Relaxed crystal structures

NbMnGe (P-62m), relaxed in PBEsol:
{"group": "P-62m", "cell": {"a": 6.462, "c": 3.551}, "sites": [["Nb", "3g", 0.5877, 0, 0.5], ["Mn", "3f", 0.2464, 0, 0], ["Ge", "2c", "1/3", "2/3", 0], ["Ge", "1b", 0, 0, 0.5]]}

NbFeGe (P-62m), relaxed in r2SCAN:
{"group": "P-62m", "cell": {"a": 6.546, "c": 3.553}, "sites": [["Nb", "3g", 0.5908, 0, 0.5], ["Fe", "3f", 0.2534, 0, 0], ["Ge", "2c", "1/3", "2/3", 0], ["Ge", "1b", 0, 0, 0.5]]}

NbFeGe (P4/nmm), relaxed in r2SCAN:
{"group": "P4/nmm", "origin": 2, "cell": {"a": 3.586, "c": 6.947}, "sites": [["Nb", "2c", 0.25, 0.25, 0.3661], ["Fe", "2a", 0.75, 0.25, 0], ["Ge", "2c", 0.25, 0.25, 0.7516]]}

NbFeGe (Pnma), relaxed in r2SCAN:
{"group": "Pnma", "cell": {"a": 6.439, "b": 3.583, "c": 7.673}, "sites": [["Nb", "4c", 0.0393, 0.25, 0.6642], ["Fe", "4c", 0.1325, 0.25, 0.0596], ["Ge", "4c", 0.7604, 0.25, 0.1363]]}

NbCoGe (P4/nmm), relaxed in PBEsol:
{"group": "P4/nmm", "origin": 2, "cell": {"a": 3.662, "c": 6.224}, "sites": [["Nb", "2c", 0.25, 0.25, 0.3303], ["Co", "2a", 0.75, 0.25, 0], ["Ge", "2c", 0.25, 0.25, 0.7576]]}

Nb4Fe5Ge3 (Amm2), relaxed in r2SCAN:
{"group": "Amm2", "cell": {"a": 8.196, "b": 4.858, "c": 8.518}, "sites": [["Nb", "4c", 0.1877, 0, 0.333], ["Nb", "4c", 0.3133, 0, 0.6676], ["Ge", "4c", 0.2569, 0, 0.0085], ["Ge", "2a", 0, 0, 0.8148], ["Fe", "4d", 0, 0.2514, 0.0736], ["Fe", "2b", 0.5, 0, 0.178], ["Fe", "4e", 0.5, 0.2574, 0.9174]]}

Nb4Fe5Ge3 (C2/m), relaxed in r2SCAN:
{"group": "C2/m", "cell": {"a": 8.647, "b": 4.858, "c": 8.093, "beta": 90.64}, "sites": [["Nb", "4i", 0.3323, 0, 0.0604], ["Nb", "4i", 0.3351, 0, 0.433], ["Ge", "2a", 0, 0, 0], ["Ge", "4i", 0.8203, 0, 0.2623], ["Fe", "2c", 0, 0, 0.5], ["Fe", "8j", 0.0795, 0.2514, 0.2529]]}

Nb4Mn5Ge3 (C2/m), relaxed in r2SCAN:
{"group": "C2/m", "cell": {"a": 8.713, "b": 4.968, "c": 8.159, "beta": 90.83}, "sites": [["Nb", "4i", 0.3334, 0, 0.0597], ["Nb", "4i", 0.3384, 0, 0.4378], ["Ge", "2a", 0, 0, 0], ["Ge", "4i", 0.8178, 0, 0.2628], ["Mn", "2c", 0, 0, 0.5], ["Mn", "8j", 0.08, 0.2475, 0.253]]}

NbCrGe (P4/nmm), relaxed in r2SCAN:
{"group": "P4/nmm", "origin": 2, "cell": {"a": 3.657, "c": 6.971}, "sites": [["Nb", "2c", 0.25, 0.25, 0.3569], ["Cr", "2a", 0.75, 0.25, 0], ["Ge", "2c", 0.25, 0.25, 0.7403]]}
